Relaxed structures from a DFT study of an adlayer of atomic Cl on Si/Ti-terminated Ti5Si3(0001)

They can include metastable forms and reference structures, such as a clean host or a free molecule. Learned potentials proposed many of the starting structures, and made any amorphous part.

A slab (ClSi36Ti54, net moment 1.5 μB), relaxed in rev-vdW-DF2 with the first 48 atoms held:
91
Lattice="12.894 0 0 -6.447 11.1665 0 0 0 25" pbc="T T F"
Si 6.447 0.807 6
Si 2.525 1.458 6
Si 10.369 1.458 6
Ti 0 1.858 6
Ti 4.838 2.793 6
Ti 8.056 2.793 6
Si 0 4.529 6
Si 3.922 5.18 6
Si 8.972 5.18 6
Ti 6.447 5.58 6
Ti -1.609 6.515 6
Ti 1.609 6.515 6
Si 6.447 8.251 6
Si -2.525 8.902 6
Si 2.525 8.902 6
Ti 0 9.303 6
Ti -4.838 10.237 6
Ti 4.838 10.237 6
Ti 4.298 0 7.276
Ti 8.596 0 7.276
Ti -2.149 3.722 7.276
Ti 2.149 3.722 7.276
Ti -4.298 7.444 7.276
Ti 4.298 7.444 7.276
Ti 1.609 0.929 8.552
Ti 11.285 0.929 8.552
Ti 6.447 1.864 8.552
Si 3.922 2.264 8.552
Si 8.972 2.264 8.552
Si 0 2.915 8.552
Ti 4.838 4.651 8.552
Ti 8.056 4.651 8.552
Ti 0 5.586 8.552
Si -2.525 5.987 8.552
Si 2.525 5.987 8.552
Si 6.447 6.637 8.552
Ti -1.609 8.373 8.552
Ti 1.609 8.373 8.552
Ti 6.447 9.308 8.552
Si -3.922 9.709 8.552
Si 3.922 9.709 8.552
Si 0 10.36 8.552
Ti 4.298 0 9.829
Ti 8.596 0 9.829
Ti -2.149 3.722 9.829
Ti 2.149 3.722 9.829
Ti -4.298 7.444 9.829
Ti 4.298 7.444 9.829
Ti -1.573 6.537 11.05
Ti 1.572 6.537 11.049
Ti 0 9.261 11.05
Si 6.447 0.755 11.126
Si 2.549 1.472 11.082
Si 10.344 1.472 11.082
Ti 0 1.824 11.084
Ti 4.863 2.808 11.081
Ti 8.031 2.808 11.079
Si 0 4.497 11.116
Si 3.877 5.206 11.126
Si 9.017 5.206 11.126
Ti 6.447 5.551 11.081
Si 6.447 8.223 11.082
Si -2.554 8.919 11.116
Si 2.552 8.918 11.116
Ti -4.868 10.255 11.083
Ti 4.867 10.255 11.084
Ti 4.253 0.008 12.535
Ti 8.642 0.006 12.535
Ti 2.132 3.678 12.536
Ti 10.763 3.679 12.535
Ti 4.328 7.481 12.535
Ti 8.566 7.48 12.535
Ti 1.62 0.935 13.473
Ti 11.276 0.935 13.473
Ti 6.448 1.884 13.481
Ti 4.854 4.642 13.481
Ti 8.04 4.641 13.481
Ti 0 5.586 13.519
Si -2.562 5.965 13.528
Si 2.562 5.965 13.527
Ti -1.61 8.374 13.518
Ti 1.61 8.374 13.519
Ti 6.447 9.297 13.473
Si 0 10.403 13.528
Si 3.955 2.284 13.691
Si 8.94 2.283 13.689
Si 0 2.881 13.699
Si 6.447 6.6 13.691
Si -3.951 9.726 13.696
Si 3.952 9.726 13.699
Cl 0 7.445 15.197

A slab (Cl4Si36Ti54, net moment 1.2 μB), relaxed in rev-vdW-DF2 with the first 48 atoms held:
94
Lattice="12.894 0 0 -6.447 11.1665 0 0 0 25" pbc="T T F"
Si 6.447 0.807 6
Si 2.525 1.458 6
Si 10.369 1.458 6
Ti 0 1.858 6
Ti 4.838 2.793 6
Ti 8.056 2.793 6
Si 0 4.529 6
Si 3.922 5.18 6
Si 8.972 5.18 6
Ti 6.447 5.58 6
Ti -1.609 6.515 6
Ti 1.609 6.515 6
Si 6.447 8.251 6
Si -2.525 8.902 6
Si 2.525 8.902 6
Ti 0 9.303 6
Ti -4.838 10.237 6
Ti 4.838 10.237 6
Ti 4.298 0 7.276
Ti 8.596 0 7.276
Ti -2.149 3.722 7.276
Ti 2.149 3.722 7.276
Ti -4.298 7.444 7.276
Ti 4.298 7.444 7.276
Ti 1.609 0.929 8.552
Ti 11.285 0.929 8.552
Ti 6.447 1.864 8.552
Si 3.922 2.264 8.552
Si 8.972 2.264 8.552
Si 0 2.915 8.552
Ti 4.838 4.651 8.552
Ti 8.056 4.651 8.552
Ti 0 5.586 8.552
Si -2.525 5.987 8.552
Si 2.525 5.987 8.552
Si 6.447 6.637 8.552
Ti -1.609 8.373 8.552
Ti 1.609 8.373 8.552
Ti 6.447 9.308 8.552
Si -3.922 9.709 8.552
Si 3.922 9.709 8.552
Si 0 10.36 8.552
Ti 4.298 0 9.829
Ti 8.596 0 9.829
Ti -2.149 3.722 9.829
Ti 2.149 3.722 9.829
Ti -4.298 7.444 9.829
Ti 4.298 7.444 9.829
Ti -0.001 1.804 11.007
Ti 0 9.265 11.038
Si 6.447 0.754 11.147
Si 2.549 1.468 11.116
Si 10.343 1.468 11.118
Ti 4.867 2.801 11.065
Ti 8.026 2.802 11.063
Si 3.887 5.193 11.126
Si 9.005 5.192 11.125
Ti 6.447 5.529 11.062
Ti -1.578 6.535 11.078
Ti 1.577 6.535 11.076
Si 6.447 8.195 11.143
Si -2.564 8.923 11.119
Si 2.563 8.922 11.12
Ti -4.877 10.245 11.056
Ti 4.876 10.245 11.057
Si 0 4.478 11.226
Ti 4.275 0.005 12.514
Ti 8.619 0.004 12.515
Ti 2.173 3.7 12.51
Ti 10.721 3.702 12.51
Ti -4.283 7.419 12.525
Ti 4.284 7.419 12.525
Ti 1.594 0.897 13.522
Ti 11.301 0.897 13.521
Ti 6.448 1.899 13.528
Si 0 2.884 13.456
Ti 4.832 4.643 13.546
Ti 8.062 4.643 13.546
Ti -1.58 8.36 13.497
Ti 1.581 8.36 13.499
Ti 6.448 9.299 13.542
Si 0 10.435 13.492
Si 3.892 2.239 13.603
Si 9.003 2.239 13.6
Si -2.522 5.96 13.593
Si 2.522 5.959 13.591
Si 6.447 6.662 13.567
Si -3.889 9.668 13.568
Si 3.889 9.668 13.569
Ti 0.001 5.48 13.974
Cl 6.448 3.736 15.23
Cl -0.001 7.715 15.248
Cl 6.447 11.163 15.222
Cl 0.002 4.598 16.071

A slab (Cl4Si36Ti54, net moment 1.2 μB), relaxed in rev-vdW-DF2 with the first 48 atoms held:
94
Lattice="12.894 0 0 -6.447 11.1665 0 0 0 25" pbc="T T F"
Si 6.447 0.807 6
Si 2.525 1.458 6
Si 10.369 1.458 6
Ti 0 1.858 6
Ti 4.838 2.793 6
Ti 8.056 2.793 6
Si 0 4.529 6
Si 3.922 5.18 6
Si 8.972 5.18 6
Ti 6.447 5.58 6
Ti -1.609 6.515 6
Ti 1.609 6.515 6
Si 6.447 8.251 6
Si -2.525 8.902 6
Si 2.525 8.902 6
Ti 0 9.303 6
Ti -4.838 10.237 6
Ti 4.838 10.237 6
Ti 4.298 0 7.276
Ti 8.596 0 7.276
Ti -2.149 3.722 7.276
Ti 2.149 3.722 7.276
Ti -4.298 7.444 7.276
Ti 4.298 7.444 7.276
Ti 1.609 0.929 8.552
Ti 11.285 0.929 8.552
Ti 6.447 1.864 8.552
Si 3.922 2.264 8.552
Si 8.972 2.264 8.552
Si 0 2.915 8.552
Ti 4.838 4.651 8.552
Ti 8.056 4.651 8.552
Ti 0 5.586 8.552
Si -2.525 5.987 8.552
Si 2.525 5.987 8.552
Si 6.447 6.637 8.552
Ti -1.609 8.373 8.552
Ti 1.609 8.373 8.552
Ti 6.447 9.308 8.552
Si -3.922 9.709 8.552
Si 3.922 9.709 8.552
Si 0 10.36 8.552
Ti 4.298 0 9.829
Ti 8.596 0 9.829
Ti -2.149 3.722 9.829
Ti 2.149 3.722 9.829
Ti -4.298 7.444 9.829
Ti 4.298 7.444 9.829
Ti 8.008 2.81 11.036
Ti 6.437 5.532 11.037
Si 6.457 0.766 11.117
Si 10.322 1.481 11.131
Ti -0.009 1.826 11.054
Ti 4.872 2.813 11.072
Si 3.891 5.209 11.118
Si 8.978 5.184 11.07
Ti -1.593 6.525 11.068
Ti 1.576 6.537 11.066
Si 6.443 8.2 11.129
Si 2.55 8.916 11.098
Ti 0.002 9.263 11.067
Ti -4.87 10.247 11.052
Ti 4.871 10.257 11.084
Si 2.559 1.477 11.192
Si 0 4.487 11.158
Si -2.562 8.923 11.158
Ti 4.36 0.009 12.515
Ti 2.187 3.771 12.515
Ti 10.688 3.777 12.491
Ti 8.613 7.367 12.491
Ti 4.271 7.489 12.527
Ti 2.174 11.12 12.527
Si -0.004 3.094 13.4
Si -3.771 9.617 13.398
Ti 6.426 1.871 13.515
Si 8.984 2.233 13.527
Ti 4.834 4.627 13.514
Ti 8.023 4.632 13.491
Ti 0.004 5.666 13.524
Si 6.426 6.663 13.53
Ti -1.54 8.338 13.525
Ti 1.655 8.4 13.546
Ti 6.496 9.271 13.549
Ti 1.452 0.838 13.637
Ti 11.277 0.991 13.551
Si 3.829 2.21 13.579
Si 2.565 5.994 13.606
Si 0.027 10.39 13.607
Si -2.544 5.976 13.657
Si 3.997 9.752 13.688
Cl 6.433 3.714 15.205
Cl 0.051 7.474 15.245
Cl -0.272 1.603 15.475
Cl -5.23 10.14 15.478

A slab (Cl6Si36Ti54, net moment 1.2 μB), relaxed in rev-vdW-DF2 with the first 48 atoms held:
96
Lattice="12.894 0 0 -6.447 11.1665 0 0 0 25" pbc="T T F"
Si 6.447 0.807 6
Si 2.525 1.458 6
Si 10.369 1.458 6
Ti 0 1.858 6
Ti 4.838 2.793 6
Ti 8.056 2.793 6
Si 0 4.529 6
Si 3.922 5.18 6
Si 8.972 5.18 6
Ti 6.447 5.58 6
Ti -1.609 6.515 6
Ti 1.609 6.515 6
Si 6.447 8.251 6
Si -2.525 8.902 6
Si 2.525 8.902 6
Ti 0 9.303 6
Ti -4.838 10.237 6
Ti 4.838 10.237 6
Ti 4.298 0 7.276
Ti 8.596 0 7.276
Ti -2.149 3.722 7.276
Ti 2.149 3.722 7.276
Ti -4.298 7.444 7.276
Ti 4.298 7.444 7.276
Ti 1.609 0.929 8.552
Ti 11.285 0.929 8.552
Ti 6.447 1.864 8.552
Si 3.922 2.264 8.552
Si 8.972 2.264 8.552
Si 0 2.915 8.552
Ti 4.838 4.651 8.552
Ti 8.056 4.651 8.552
Ti 0 5.586 8.552
Si -2.525 5.987 8.552
Si 2.525 5.987 8.552
Si 6.447 6.637 8.552
Ti -1.609 8.373 8.552
Ti 1.609 8.373 8.552
Ti 6.447 9.308 8.552
Si -3.922 9.709 8.552
Si 3.922 9.709 8.552
Si 0 10.36 8.552
Ti 4.298 0 9.829
Ti 8.596 0 9.829
Ti -2.149 3.722 9.829
Ti 2.149 3.722 9.829
Ti -4.298 7.444 9.829
Ti 4.298 7.444 9.829
Ti 0 1.796 10.994
Ti 6.447 5.519 10.994
Ti 0 9.241 10.994
Si 2.554 1.461 11.103
Si 10.339 1.462 11.104
Ti 4.872 2.795 11.08
Ti 8.022 2.794 11.079
Si 3.892 5.184 11.103
Si 9.001 5.184 11.103
Ti -1.575 6.517 11.08
Ti 1.575 6.516 11.079
Si -2.555 8.906 11.103
Si 2.554 8.906 11.103
Ti -4.872 10.239 11.079
Ti 4.872 10.239 11.08
Si 6.447 0.736 11.247
Si 0 4.458 11.247
Si 6.447 8.18 11.247
Ti 2.206 3.681 12.507
Ti 10.688 3.682 12.507
Ti -4.241 7.403 12.507
Ti 4.24 7.404 12.507
Ti -2.206 11.126 12.507
Ti 2.206 11.125 12.507
Si -0.001 2.909 13.381
Si 6.446 6.631 13.381
Si -0.001 10.353 13.381
Ti 1.592 0.889 13.509
Ti 11.301 0.888 13.508
Ti 4.854 4.611 13.507
Ti 8.039 4.611 13.509
Ti -1.593 8.333 13.508
Ti 1.592 8.333 13.508
Si 3.92 2.209 13.614
Si 8.974 2.209 13.614
Si -2.527 5.931 13.614
Si 2.527 5.931 13.614
Si -3.92 9.654 13.614
Si 3.92 9.654 13.614
Ti 6.447 1.741 14
Ti 0.001 5.463 14
Ti 6.447 9.186 14
Cl -0.001 0.272 15.249
Cl 6.445 3.994 15.249
Cl -0.001 7.717 15.249
Cl 6.448 0.87 16.083
Cl 0.001 4.592 16.083
Cl 6.448 8.314 16.083

A slab (Cl6Si36Ti54, net moment 1.2 μB), relaxed in rev-vdW-DF2 with the first 48 atoms held:
96
Lattice="12.894 0 0 -6.447 11.1665 0 0 0 25" pbc="T T F"
Si 6.447 0.807 6
Si 2.525 1.458 6
Si 10.369 1.458 6
Ti 0 1.858 6
Ti 4.838 2.793 6
Ti 8.056 2.793 6
Si 0 4.529 6
Si 3.922 5.18 6
Si 8.972 5.18 6
Ti 6.447 5.58 6
Ti -1.609 6.515 6
Ti 1.609 6.515 6
Si 6.447 8.251 6
Si -2.525 8.902 6
Si 2.525 8.902 6
Ti 0 9.303 6
Ti -4.838 10.237 6
Ti 4.838 10.237 6
Ti 4.298 0 7.276
Ti 8.596 0 7.276
Ti -2.149 3.722 7.276
Ti 2.149 3.722 7.276
Ti -4.298 7.444 7.276
Ti 4.298 7.444 7.276
Ti 1.609 0.929 8.552
Ti 11.285 0.929 8.552
Ti 6.447 1.864 8.552
Si 3.922 2.264 8.552
Si 8.972 2.264 8.552
Si 0 2.915 8.552
Ti 4.838 4.651 8.552
Ti 8.056 4.651 8.552
Ti 0 5.586 8.552
Si -2.525 5.987 8.552
Si 2.525 5.987 8.552
Si 6.447 6.637 8.552
Ti -1.609 8.373 8.552
Ti 1.609 8.373 8.552
Ti 6.447 9.308 8.552
Si -3.922 9.709 8.552
Si 3.922 9.709 8.552
Si 0 10.36 8.552
Ti 4.298 0 9.829
Ti 8.596 0 9.829
Ti -2.149 3.722 9.829
Ti 2.149 3.722 9.829
Ti -4.298 7.444 9.829
Ti 4.298 7.444 9.829
Ti 0 1.791 11.024
Ti 4.883 2.814 11.029
Ti 6.46 5.536 11.038
Ti 0.008 9.254 10.993
Ti 4.871 10.236 11.041
Si 10.344 1.464 11.094
Ti 8.032 2.813 11.089
Si 3.899 5.19 11.093
Si 9.023 5.201 11.131
Ti -1.561 6.526 11.073
Ti 1.581 6.524 11.083
Si 6.448 8.185 11.148
Si -2.545 8.912 11.095
Si 2.565 8.919 11.132
Ti -4.871 10.237 11.089
Si 6.447 0.757 11.225
Si 2.561 1.467 11.189
Si 0.009 4.462 11.233
Ti 8.63 0.014 12.495
Ti 2.207 3.709 12.505
Ti 10.734 3.668 12.519
Ti 4.268 7.393 12.513
Ti -4.252 7.458 12.522
Ti -2.178 11.13 12.491
Si 0.007 10.364 13.393
Ti 11.291 0.888 13.502
Si 3.991 2.256 13.506
Si 0.031 2.854 13.469
Ti 4.872 4.641 13.496
Ti 8.062 4.649 13.529
Si 6.464 6.712 13.489
Ti 1.562 8.327 13.502
Ti -1.587 8.354 13.506
Ti 6.44 9.333 13.516
Si 3.851 9.64 13.508
Si 8.985 2.245 13.63
Si -2.523 5.943 13.57
Si 2.527 5.943 13.626
Si -3.906 9.695 13.634
Ti 1.696 0.956 13.979
Ti 6.462 1.772 13.988
Ti 0.002 5.458 13.994
Cl 6.447 4.001 15.245
Cl -0.019 7.713 15.255
Cl 6.198 11.038 15.252
Cl 6.385 0.883 16.059
Cl 2.422 1.459 16.05
Cl -0.011 4.601 16.079

A slab (Cl6Si36Ti54, net moment 1.2 μB), relaxed in rev-vdW-DF2 with the first 48 atoms held:
96
Lattice="12.894 0 0 -6.447 11.1665 0 0 0 25" pbc="T T F"
Si 6.447 0.807 6
Si 2.525 1.458 6
Si 10.369 1.458 6
Ti 0 1.858 6
Ti 4.838 2.793 6
Ti 8.056 2.793 6
Si 0 4.529 6
Si 3.922 5.18 6
Si 8.972 5.18 6
Ti 6.447 5.58 6
Ti -1.609 6.515 6
Ti 1.609 6.515 6
Si 6.447 8.251 6
Si -2.525 8.902 6
Si 2.525 8.902 6
Ti 0 9.303 6
Ti -4.838 10.237 6
Ti 4.838 10.237 6
Ti 4.298 0 7.276
Ti 8.596 0 7.276
Ti -2.149 3.722 7.276
Ti 2.149 3.722 7.276
Ti -4.298 7.444 7.276
Ti 4.298 7.444 7.276
Ti 1.609 0.929 8.552
Ti 11.285 0.929 8.552
Ti 6.447 1.864 8.552
Si 3.922 2.264 8.552
Si 8.972 2.264 8.552
Si 0 2.915 8.552
Ti 4.838 4.651 8.552
Ti 8.056 4.651 8.552
Ti 0 5.586 8.552
Si -2.525 5.987 8.552
Si 2.525 5.987 8.552
Si 6.447 6.637 8.552
Ti -1.609 8.373 8.552
Ti 1.609 8.373 8.552
Ti 6.447 9.308 8.552
Si -3.922 9.709 8.552
Si 3.922 9.709 8.552
Si 0 10.36 8.552
Ti 4.298 0 9.829
Ti 8.596 0 9.829
Ti -2.149 3.722 9.829
Ti 2.149 3.722 9.829
Ti -4.298 7.444 9.829
Ti 4.298 7.444 9.829
Ti -0.009 1.81 11.032
Ti 4.883 2.81 11.032
Ti 8.034 2.811 11.041
Ti 1.572 6.546 11.032
Ti -0.004 9.275 11.042
Ti 4.863 10.248 11.041
Si 6.447 0.763 11.126
Si 10.33 1.48 11.127
Si 9.021 5.202 11.127
Ti 6.46 5.532 11.08
Ti -1.574 6.552 11.081
Si 6.441 8.198 11.127
Si -2.568 8.934 11.126
Si 2.563 8.924 11.127
Ti -4.887 10.25 11.08
Si 2.55 1.478 11.183
Si 0.005 4.497 11.183
Si 3.891 5.191 11.183
Ti 4.28 0.032 12.511
Ti 8.596 0 12.501
Ti -2.113 3.722 12.511
Ti 2.148 3.722 12.489
Ti -4.298 7.444 12.527
Ti 4.28 7.412 12.511
Ti 11.327 0.876 13.49
Ti 6.472 1.927 13.491
Si 9.061 2.231 13.509
Si 3.963 2.317 13.517
Si 0.024 2.853 13.517
Ti 8.076 4.643 13.529
Si 2.459 5.996 13.517
Ti -1.612 8.394 13.528
Ti 1.543 8.363 13.492
Ti 6.431 9.295 13.529
Si 3.849 9.648 13.508
Si -0.016 10.453 13.51
Si -2.534 5.978 13.583
Si 6.444 6.649 13.584
Si -3.911 9.706 13.584
Ti 1.691 0.961 13.98
Ti 4.768 4.706 13.981
Ti -0.013 5.497 13.981
Cl 6.705 3.598 15.254
Cl -0.023 7.728 15.253
Cl 6.211 11.005 15.253
Cl 2.419 1.451 16.056
Cl 0.049 4.623 16.057
Cl 3.98 5.091 16.057

A slab (Cl6Si36Ti54, net moment 1.2 μB), relaxed in rev-vdW-DF2 with the first 48 atoms held:
96
Lattice="12.894 0 0 -6.447 11.1665 0 0 0 25" pbc="T T F"
Si 6.447 0.807 6
Si 2.525 1.458 6
Si 10.369 1.458 6
Ti 0 1.858 6
Ti 4.838 2.793 6
Ti 8.056 2.793 6
Si 0 4.529 6
Si 3.922 5.18 6
Si 8.972 5.18 6
Ti 6.447 5.58 6
Ti -1.609 6.515 6
Ti 1.609 6.515 6
Si 6.447 8.251 6
Si -2.525 8.902 6
Si 2.525 8.902 6
Ti 0 9.303 6
Ti -4.838 10.237 6
Ti 4.838 10.237 6
Ti 4.298 0 7.276
Ti 8.596 0 7.276
Ti -2.149 3.722 7.276
Ti 2.149 3.722 7.276
Ti -4.298 7.444 7.276
Ti 4.298 7.444 7.276
Ti 1.609 0.929 8.552
Ti 11.285 0.929 8.552
Ti 6.447 1.864 8.552
Si 3.922 2.264 8.552
Si 8.972 2.264 8.552
Si 0 2.915 8.552
Ti 4.838 4.651 8.552
Ti 8.056 4.651 8.552
Ti 0 5.586 8.552
Si -2.525 5.987 8.552
Si 2.525 5.987 8.552
Si 6.447 6.637 8.552
Ti -1.609 8.373 8.552
Ti 1.609 8.373 8.552
Ti 6.447 9.308 8.552
Si -3.922 9.709 8.552
Si 3.922 9.709 8.552
Si 0 10.36 8.552
Ti 4.298 0 9.829
Ti 8.596 0 9.829
Ti -2.149 3.722 9.829
Ti 2.149 3.722 9.829
Ti -4.298 7.444 9.829
Ti 4.298 7.444 9.829
Ti -0.012 1.793 11.01
Ti 1.555 6.528 11.015
Ti -0.017 9.256 10.984
Si 2.536 1.458 11.093
Si 10.331 1.465 11.133
Ti 4.86 2.804 11.108
Ti 8.03 2.809 11.061
Si 9.011 5.198 11.095
Ti 6.45 5.534 11.056
Ti -1.576 6.533 11.08
Si -2.571 8.924 11.127
Si 2.534 8.905 11.083
Ti -4.89 10.238 11.058
Ti 4.857 10.236 11.073
Si 6.446 0.754 11.233
Si 0 4.468 11.23
Si 3.877 5.197 11.212
Si 6.436 8.19 11.155
Ti 4.24 0.034 12.507
Ti 2.181 3.645 12.505
Ti 10.717 3.699 12.505
Ti 8.602 7.42 12.518
Ti 4.241 7.463 12.51
Ti 2.186 11.11 12.495
Si -0.023 10.365 13.374
Ti 1.615 0.914 13.549
Ti 11.3 0.891 13.54
Si 9.001 2.202 13.537
Si -0.005 2.879 13.461
Ti 8.047 4.633 13.477
Si 2.454 5.964 13.468
Si 6.417 6.679 13.51
Ti -1.601 8.348 13.509
Ti 1.553 8.343 13.478
Si -2.544 5.951 13.591
Ti 6.441 9.305 13.559
Si -3.893 9.671 13.572
Si 3.887 9.668 13.642
Si 3.951 2.27 13.669
Ti 6.468 1.759 13.972
Ti 4.75 4.714 13.966
Ti -0.021 5.486 13.97
Cl 0.016 0.006 15.228
Cl -0.005 7.721 15.241
Cl 6.716 3.877 15.282
Cl 6.465 0.797 16.031
Cl 0.054 4.609 16.048
Cl 3.932 5.182 16.027

A slab (Cl8Si36Ti54, net moment 1.2 μB), relaxed in rev-vdW-DF2 with the first 48 atoms held:
98
Lattice="12.894 0 0 -6.447 11.1665 0 0 0 25" pbc="T T F"
Si 6.447 0.807 6
Si 2.525 1.458 6
Si 10.369 1.458 6
Ti 0 1.858 6
Ti 4.838 2.793 6
Ti 8.056 2.793 6
Si 0 4.529 6
Si 3.922 5.18 6
Si 8.972 5.18 6
Ti 6.447 5.58 6
Ti -1.609 6.515 6
Ti 1.609 6.515 6
Si 6.447 8.251 6
Si -2.525 8.902 6
Si 2.525 8.902 6
Ti 0 9.303 6
Ti -4.838 10.237 6
Ti 4.838 10.237 6
Ti 4.298 0 7.276
Ti 8.596 0 7.276
Ti -2.149 3.722 7.276
Ti 2.149 3.722 7.276
Ti -4.298 7.444 7.276
Ti 4.298 7.444 7.276
Ti 1.609 0.929 8.552
Ti 11.285 0.929 8.552
Ti 6.447 1.864 8.552
Si 3.922 2.264 8.552
Si 8.972 2.264 8.552
Si 0 2.915 8.552
Ti 4.838 4.651 8.552
Ti 8.056 4.651 8.552
Ti 0 5.586 8.552
Si -2.525 5.987 8.552
Si 2.525 5.987 8.552
Si 6.447 6.637 8.552
Ti -1.609 8.373 8.552
Ti 1.609 8.373 8.552
Ti 6.447 9.308 8.552
Si -3.922 9.709 8.552
Si 3.922 9.709 8.552
Si 0 10.36 8.552
Ti 4.298 0 9.829
Ti 8.596 0 9.829
Ti -2.149 3.722 9.829
Ti 2.149 3.722 9.829
Ti -4.298 7.444 9.829
Ti 4.298 7.444 9.829
Ti -0.019 1.799 11.007
Ti 4.877 2.801 11.034
Ti 6.452 5.526 10.986
Ti 0.009 9.243 11.012
Ti -4.883 10.242 11.04
Si 2.541 1.456 11.147
Si 10.321 1.474 11.105
Ti 8.011 2.806 11.081
Si 3.899 5.182 11.105
Si 9.004 5.192 11.109
Ti -1.567 6.518 11.108
Ti 1.591 6.514 11.067
Si 2.563 8.912 11.104
Ti 4.858 10.246 11.066
Si 6.435 0.745 11.23
Si 0.011 4.461 11.239
Si 6.448 8.19 11.236
Si -2.552 8.913 11.167
Ti 2.226 3.665 12.494
Ti 10.712 3.718 12.512
Ti -4.235 7.425 12.504
Ti 4.259 7.395 12.493
Ti -2.218 11.144 12.492
Ti 2.156 11.138 12.502
Si 0.014 2.885 13.403
Si 6.464 6.637 13.383
Si -0.033 10.328 13.425
Ti 11.269 0.901 13.486
Ti 4.902 4.61 13.496
Ti 8.069 4.643 13.537
Ti 1.589 8.325 13.48
Si 3.868 9.643 13.544
Si -4.019 9.724 13.534
Si 4 2.247 13.56
Si 8.989 2.228 13.591
Si 2.567 5.903 13.567
Si -2.5 5.972 13.644
Ti 1.656 0.959 13.935
Ti 6.469 1.751 14
Ti 0.023 5.452 13.989
Ti -1.692 8.414 13.979
Ti 6.409 9.204 13.964
Cl 12.605 0.151 15.283
Cl 6.475 4.002 15.256
Cl 0.274 7.581 15.292
Cl 2.522 1.395 15.978
Cl -0.01 4.508 16.04
Cl 6.518 8.247 16.01
Cl -2.488 8.917 16.024
Cl 6.401 0.88 16.064

A slab (Cl8Si36Ti54, net moment 1.2 μB), relaxed in rev-vdW-DF2 with the first 48 atoms held:
98
Lattice="12.894 0 0 -6.447 11.1665 0 0 0 25" pbc="T T F"
Si 6.447 0.807 6
Si 2.525 1.458 6
Si 10.369 1.458 6
Ti 0 1.858 6
Ti 4.838 2.793 6
Ti 8.056 2.793 6
Si 0 4.529 6
Si 3.922 5.18 6
Si 8.972 5.18 6
Ti 6.447 5.58 6
Ti -1.609 6.515 6
Ti 1.609 6.515 6
Si 6.447 8.251 6
Si -2.525 8.902 6
Si 2.525 8.902 6
Ti 0 9.303 6
Ti -4.838 10.237 6
Ti 4.838 10.237 6
Ti 4.298 0 7.276
Ti 8.596 0 7.276
Ti -2.149 3.722 7.276
Ti 2.149 3.722 7.276
Ti -4.298 7.444 7.276
Ti 4.298 7.444 7.276
Ti 1.609 0.929 8.552
Ti 11.285 0.929 8.552
Ti 6.447 1.864 8.552
Si 3.922 2.264 8.552
Si 8.972 2.264 8.552
Si 0 2.915 8.552
Ti 4.838 4.651 8.552
Ti 8.056 4.651 8.552
Ti 0 5.586 8.552
Si -2.525 5.987 8.552
Si 2.525 5.987 8.552
Si 6.447 6.637 8.552
Ti -1.609 8.373 8.552
Ti 1.609 8.373 8.552
Ti 6.447 9.308 8.552
Si -3.922 9.709 8.552
Si 3.922 9.709 8.552
Si 0 10.36 8.552
Ti 4.298 0 9.829
Ti 8.596 0 9.829
Ti -2.149 3.722 9.829
Ti 2.149 3.722 9.829
Ti -4.298 7.444 9.829
Ti 4.298 7.444 9.829
Ti -0.006 1.796 11.01
Ti 8.008 2.801 11.002
Ti 6.432 5.524 11
Ti 1.54 6.522 11.013
Ti -0.029 9.245 10.984
Si 2.545 1.464 11.068
Ti 4.861 2.804 11.116
Si 8.982 5.182 11.061
Ti -1.592 6.523 11.096
Si -2.58 8.917 11.145
Si 2.519 8.895 11.055
Ti -4.88 10.242 11.055
Ti 4.854 10.237 11.123
Si 6.447 0.743 11.242
Si 10.323 1.469 11.216
Si -0.012 4.463 11.233
Si 3.867 5.202 11.227
Si 6.435 8.187 11.241
Ti 4.237 0.026 12.503
Ti 2.163 3.644 12.503
Ti 10.673 3.747 12.49
Ti 8.617 7.359 12.505
Ti 4.2 7.508 12.506
Ti 2.203 11.046 12.495
Si 8.931 2.208 13.414
Si -0.045 2.894 13.42
Si 6.388 6.616 13.397
Si -0.025 10.357 13.379
Ti 1.599 0.906 13.476
Ti 8.016 4.613 13.453
Si 2.454 5.963 13.468
Ti -1.599 8.338 13.534
Ti 1.561 8.347 13.495
Si -3.889 9.634 13.517
Si 3.925 2.257 13.668
Si -2.548 5.949 13.669
Si 3.944 9.7 13.726
Ti 11.213 0.969 13.975
Ti 6.448 1.76 13.96
Ti 4.743 4.696 13.957
Ti -0.018 5.475 13.998
Ti 6.466 9.186 13.993
Cl 0.29 0.152 15.288
Cl 6.707 3.871 15.271
Cl 0.011 7.718 15.255
Cl 6.519 0.787 16.001
Cl 10.41 1.502 16.012
Cl 3.948 5.228 16.001
Cl 6.474 8.244 16.042
Cl 0.072 4.599 16.059
